Relaxed structures from a DFT study of N on O's site in a stack of amorphous SiO2 between W(110) electrodes with 1.8 more O per nm²

They can include metastable forms and reference structures, such as a clean host or a free molecule. Learned potentials proposed many of the starting structures, and made any amorphous part.

A periodic cell (NO87Si42W80), relaxed in r2SCAN:
210
Lattice="10.3903 0 0 -0.9665 10.9352 0 -0.2517 0.1854 28.5245" pbc="T T T"
W 4.771 1.149 0.044
W 7.171 3.339 0.028
W 4.366 6.731 0.005
W 1.396 10.119 0.016
W 9.863 2.566 0.069
W 1.904 4.602 0.074
W 7.028 6.042 0.1
W 1.566 7.429 0.081
W 9.45 7.953 0.097
W 4.116 9.464 0.074
W 9.195 10.693 0.052
W 3.564 0.227 2.207
W 0.939 0.869 2.232
W 8.657 1.577 2.191
W 6.007 2.285 2.229
W 3.358 2.944 2.231
W 0.685 3.601 2.223
W 8.436 4.295 2.221
W 5.749 4.993 2.217
W 3.112 5.687 2.22
W 0.458 6.33 2.236
W 8.192 7.011 2.211
W 5.516 7.733 2.231
W 2.871 8.427 2.232
W 7.933 9.762 2.198
W 0.216 9.084 2.251
W 5.283 10.481 2.263
W 7.466 0.538 4.471
W 4.804 1.231 4.485
W 2.147 1.906 4.456
W 9.873 2.585 4.486
W 7.216 3.274 4.46
W 4.542 3.966 4.471
W 1.897 4.641 4.471
W 9.632 5.325 4.451
W 6.98 5.994 4.459
W 4.317 6.698 4.461
W 1.668 7.376 4.465
W 9.406 8.062 4.466
W 6.742 8.734 4.452
W 4.06 9.443 4.476
W 1.422 10.115 4.478
W 9.152 10.802 4.471
W 3.599 0.177 6.731
W 0.936 0.893 6.74
W 8.668 1.603 6.732
W 6.033 2.225 6.73
W 3.348 2.927 6.714
W 0.692 3.609 6.684
W 8.429 4.276 6.728
W 5.793 4.96 6.712
W 3.097 5.691 6.722
W 0.464 6.341 6.721
W 8.207 7.04 6.664
W 5.523 7.714 6.651
W 2.876 8.387 6.726
W 0.249 9.046 6.714
W 7.985 9.782 6.687
W 5.291 10.433 6.72
W 9.697 5.324 8.788
W 6.755 8.618 8.832
W 9.134 10.726 8.816
W 7.464 0.444 8.895
W 2.065 1.953 8.91
W 4.542 3.883 8.852
W 6.965 5.999 8.866
W 4.294 6.657 8.877
W 9.412 8.041 8.924
W 1.505 10.095 8.901
W 4.853 1.184 8.985
W 1.891 4.663 8.958
W 4.144 9.313 8.955
W 9.837 2.616 9.059
W 7.203 3.265 9.112
W 1.641 7.469 9.209
O 3.166 0.689 10.075
O 5.459 2.678 10.199
N 3.76 5.178 10.207
O 6.816 4.882 10.534
O 0.717 1.85 10.568
O 8.527 2.835 10.75
Si 6.105 9.951 10.873
Si 7.631 7.876 11.122
O 1.508 7.628 11.156
O 9.329 7.883 11.24
O 4.452 9.603 11.301
Si 2.629 4.712 11.453
Si 7.121 5.739 11.917
O 6.994 9.122 12.044
Si 1.113 2.319 12.091
O 2.485 3.175 12.067
Si 0.289 7.915 12.175
Si 8.692 3.267 12.325
O -0.127 3.173 12.684
O 8.223 4.789 12.651
O 5.753 5.896 12.74
O 3.16 5.464 12.832
O 0.303 9.398 12.796
Si 4.067 10.118 12.81
O 6.057 0.42 12.947
O 1.293 1.05 13.046
O 2.575 10.647 12.969
O 7.82 2.297 13.265
O 0.258 6.87 13.435
Si 1.057 10.637 13.489
Si 4.535 5.464 13.692
O 4.393 8.994 13.911
Si 6.971 1.171 14.027
O 4.952 4.065 14.381
O 6.977 11.011 14.719
O 2.193 7.951 14.812
O 4.398 6.536 14.891
Si 0.773 7.194 14.952
Si 3.786 8.015 15.032
O 0.97 10.539 15.101
O 5.996 1.815 15.159
Si 5.675 3.337 15.623
O -0.251 8.238 15.644
O 0.96 5.942 15.942
O 7.138 3.964 16.027
Si 8.61 0.297 16.174
Si 0.05 9.741 16.17
O 8.83 1.884 16.302
O 9.038 10.483 16.339
O 4.142 8.577 16.498
O 9.724 4.198 16.826
Si 8.382 3.316 16.863
O 4.664 3.39 16.879
O 2.078 3.997 17.233
Si 0.739 4.913 17.166
O 6.658 10.672 17.306
O 0.813 9.682 17.581
Si 3.453 3.516 17.945
Si 4.21 8.132 18.049
O 5.204 0.488 18.129
O 4.845 6.655 18.156
O 7.851 3.092 18.372
Si 5.62 10.649 18.507
O 3.156 2.07 18.599
O 0.569 5.549 18.655
O 2.711 8.192 18.681
O 5.214 9.12 18.846
Si 1.527 9.276 18.96
Si 4.079 0.917 19.23
O 3.961 4.471 19.163
Si 5.043 5.65 19.411
O 6.555 5.084 19.501
O 2.179 10.6 19.614
Si 7.639 3.906 19.747
O 7.226 0.407 19.823
O 0.43 8.693 19.993
O 9.062 4.496 20.205
Si 0.177 5.079 20.161
O 4.904 1.42 20.534
O 1.257 3.983 20.71
O 4.733 6.477 20.761
Si 6.48 1.37 20.901
O 7.092 2.868 20.857
O 0.201 6.341 21.148
Si 0.207 7.926 21.403
O 4.076 8.73 22.006
Si 5.019 7.397 22.053
O 9.186 8.356 22.075
Si 1.857 3.6 22.171
O 6.608 7.689 22.185
O 2.766 2.254 22.259
O 6.693 0.738 22.366
O 1.456 8.222 22.38
O 2.343 10.664 22.576
O 2.792 4.799 22.698
Si 2.721 9.122 22.822
O 9.21 1.345 22.865
Si 7.855 8.345 22.995
O 0.578 3.35 23.146
Si 7.94 0.443 23.338
Si 2.782 1.038 23.348
O 4.553 6.603 23.37
O 7.399 9.839 23.37
O 1.222 0.885 23.826
Si 0.019 1.97 23.773
Si 3.745 5.318 23.882
O 4.86 4.239 24.353
O 8.198 7.578 24.391
O 2.975 8.853 24.395
O 3.712 1.232 24.668
O 7.533 0.903 24.847
O 7.339 3.523 24.936
O 2.836 5.711 25.141
O 9.715 2.32 25.205
Si 6.059 4.384 25.422
Si 8.13 2.246 25.515
O 6.533 5.933 25.547
Si 7.884 6.808 25.771
Si 2.562 8.812 25.936
Si 3.382 0.981 26.279
O 9.103 5.891 26.331
O 1.569 7.553 26.316
O 1.82 10.241 26.301
O 1.927 1.796 26.439
Si 2.194 5.943 26.611
O 3.899 8.519 26.843
O 5.583 3.833 26.87
O 7.557 7.811 27.064
O 7.965 2.258 27.156
O 7.333 10.521 27.371
W 9.431 5.456 28.218
W 1.825 2.106 28.311
W 7.126 0.753 28.521
W 4.293 4.261 28.507
W 6.495 9.013 28.508

A periodic cell (O88Si42W80), relaxed in r2SCAN:
210
Lattice="10.3903 0 0 -0.9665 10.9352 0 -0.2517 0.1854 28.5245" pbc="T T T"
W 4.748 1.244 0.038
W 7.148 3.42 0.009
W 1.372 10.201 0.001
W 9.172 10.778 0.033
W 9.833 2.652 0.052
W 1.88 4.688 0.072
W 6.997 6.128 0.083
W 1.548 7.517 0.064
W 9.429 8.041 0.083
W 4.083 9.556 0.068
W 3.534 0.325 2.201
W 0.905 0.962 2.214
W 8.624 1.667 2.174
W 5.975 2.383 2.217
W 3.329 3.036 2.215
W 0.654 3.687 2.211
W 8.405 4.388 2.207
W 5.716 5.089 2.203
W 3.083 5.779 2.209
W 0.429 6.422 2.226
W 8.161 7.106 2.193
W 5.488 7.832 2.218
W 2.84 8.524 2.218
W 0.187 9.175 2.236
W 7.903 9.856 2.186
W 5.252 10.577 2.249
W 2.115 2.005 4.449
W 7.179 3.375 4.442
W 9.6 5.43 4.426
W 4.274 6.804 4.441
W 9.365 8.168 4.449
W 6.706 8.842 4.436
W 9.117 10.899 4.448
W 7.416 0.652 4.462
W 4.764 1.331 4.469
W 9.838 2.684 4.467
W 4.51 4.067 4.464
W 1.867 4.739 4.453
W 6.939 6.103 4.451
W 1.634 7.473 4.457
W 4.028 9.549 4.467
W 1.382 10.216 4.462
W 3.567 0.291 6.728
W 0.895 0.976 6.718
W 8.634 1.682 6.716
W 3.322 3.036 6.711
W 0.653 3.716 6.656
W 8.382 4.396 6.694
W 5.728 5.087 6.675
W 3.047 5.772 6.726
W 0.416 6.434 6.691
W 8.156 7.152 6.654
W 5.469 7.829 6.654
W 2.828 8.502 6.686
W 0.203 9.147 6.701
W 7.933 9.905 6.67
W 5.251 10.569 6.729
W 5.967 2.357 6.754
W 4.243 6.879 8.741
W 2.01 2.009 8.826
W 7.183 3.417 8.846
W 9.635 5.398 8.787
W 6.949 6.154 8.837
W 6.719 8.818 8.796
W 9.789 2.716 8.923
W 1.853 4.744 8.884
W 9.368 8.161 8.883
W 1.463 10.126 8.871
W 9.139 10.799 8.875
W 4.752 1.338 9.035
W 4.467 4.031 9.035
W 4.103 9.5 8.95
W 7.401 0.634 9.056
W 1.623 7.486 9.202
O 3.001 0.703 10.043
O 0.425 1.496 10.345
O 6.212 4.641 10.311
O 8.229 2.5 10.471
O 3.168 4.767 10.624
O 4.533 2.674 10.722
Si 7.579 7.808 10.935
Si 6.064 9.912 10.93
O 1.423 7.392 11.138
O 9.22 7.557 11.282
O 4.417 9.684 11.387
Si 6.918 5.584 11.517
Si 3.454 3.504 11.635
Si 0.749 1.903 11.92
O 2.106 2.731 12.007
Si 8.397 3.053 12.024
O 6.929 8.922 12.009
O 8.103 4.64 12.109
Si 0.201 7.576 12.177
O 9.923 2.805 12.458
O 5.795 5.885 12.632
O 0.862 0.62 12.85
O 0.154 9.023 12.856
Si 3.86 10.086 12.871
O 2.307 10.473 12.882
O 7.395 2.317 13.027
O 4.049 3.985 13.05
O 5.625 0.473 13.286
O 0.279 6.532 13.448
Si 0.8 10.361 13.425
Si 4.853 5.199 13.739
O 4.197 8.901 13.905
Si 6.774 1.256 14.061
O 3.884 6.311 14.351
O 7.906 0.225 14.588
O 5.724 4.629 14.943
Si 3.607 7.792 14.902
O 2.006 7.904 14.917
Si 0.678 6.977 14.973
O 0.704 10.377 15.036
O 6.101 2.027 15.313
O -0.429 7.972 15.591
Si 6.078 3.491 16.001
O 0.927 5.791 16.028
Si 8.493 0.111 16.093
Si -0.143 9.485 16.098
O 8.786 10.097 16.238
O 7.593 3.865 16.436
O 4.203 8.064 16.372
O 8.925 1.575 16.552
O -0.14 3.663 16.922
Si 8.791 3.042 17.141
O 6.396 10.455 17.056
O 4.994 3.468 17.199
Si 0.934 4.795 17.296
O 2.446 4.242 17.436
O 0.653 9.485 17.496
O 5.098 0.348 18.036
Si 4.174 7.886 17.977
Si 3.695 3.537 18.176
O 4.834 6.445 18.279
Si 5.507 10.489 18.369
O 2.647 8.065 18.522
O 3.222 2.061 18.63
O 8.359 2.967 18.681
O 0.447 5.415 18.724
O 5.118 8.963 18.732
Si 1.458 9.141 18.844
Si 4.037 0.791 19.187
O 4.164 4.319 19.523
O 6.727 4.981 19.538
O 2.071 10.501 19.473
O 7.198 0.286 19.626
Si 5.21 5.557 19.582
Si 7.785 3.807 19.926
O 0.422 8.569 19.939
Si 0.196 5.019 20.286
O 4.913 1.167 20.504
O 9.09 4.477 20.592
O 1.332 3.939 20.731
Si 6.506 1.183 20.805
O 7.046 2.712 20.855
O 4.972 6.48 20.872
O 0.348 6.306 21.224
Si 0.262 7.896 21.401
O 4.098 8.765 21.983
Si 5.093 7.48 22.128
O 9.24 8.315 22.063
O 6.842 0.521 22.237
Si 1.954 3.647 22.201
O 2.87 2.314 22.295
O 6.646 7.872 22.3
O 1.494 8.286 22.357
O 2.378 10.718 22.563
O 2.867 4.886 22.667
O 9.258 1.48 22.825
Si 2.753 9.176 22.81
Si 7.969 8.422 23.051
O 0.686 3.431 23.202
Si 8.054 0.488 23.297
Si 2.825 1.082 23.359
O 4.58 6.71 23.441
O 7.686 9.948 23.459
O 1.254 0.943 23.806
Si 0.069 2.052 23.774
Si 3.77 5.401 23.892
O 4.885 4.317 24.344
O 8.285 7.623 24.425
O 2.991 8.92 24.386
O 3.747 1.266 24.681
O 7.535 1.003 24.755
O 7.362 3.613 24.922
O 2.817 5.749 25.13
O 9.729 2.374 25.195
Si 6.077 4.461 25.417
Si 8.137 2.318 25.482
O 6.548 6.011 25.551
Si 7.908 6.867 25.792
Si 2.57 8.882 25.927
Si 3.381 1.044 26.286
O 1.579 7.622 26.303
O 1.818 10.306 26.293
O 1.931 1.867 26.422
O 9.11 5.944 26.356
Si 2.211 6.013 26.612
O 3.909 8.598 26.835
O 5.576 3.904 26.854
O 7.948 2.331 27.123
O 7.557 7.887 27.066
O 7.303 10.602 27.356
W 1.8 2.19 28.298
W 9.411 5.531 28.251
W 7.101 0.841 28.506
W 4.273 4.356 28.486
W 4.092 7.005 28.51
W 6.467 9.098 28.497
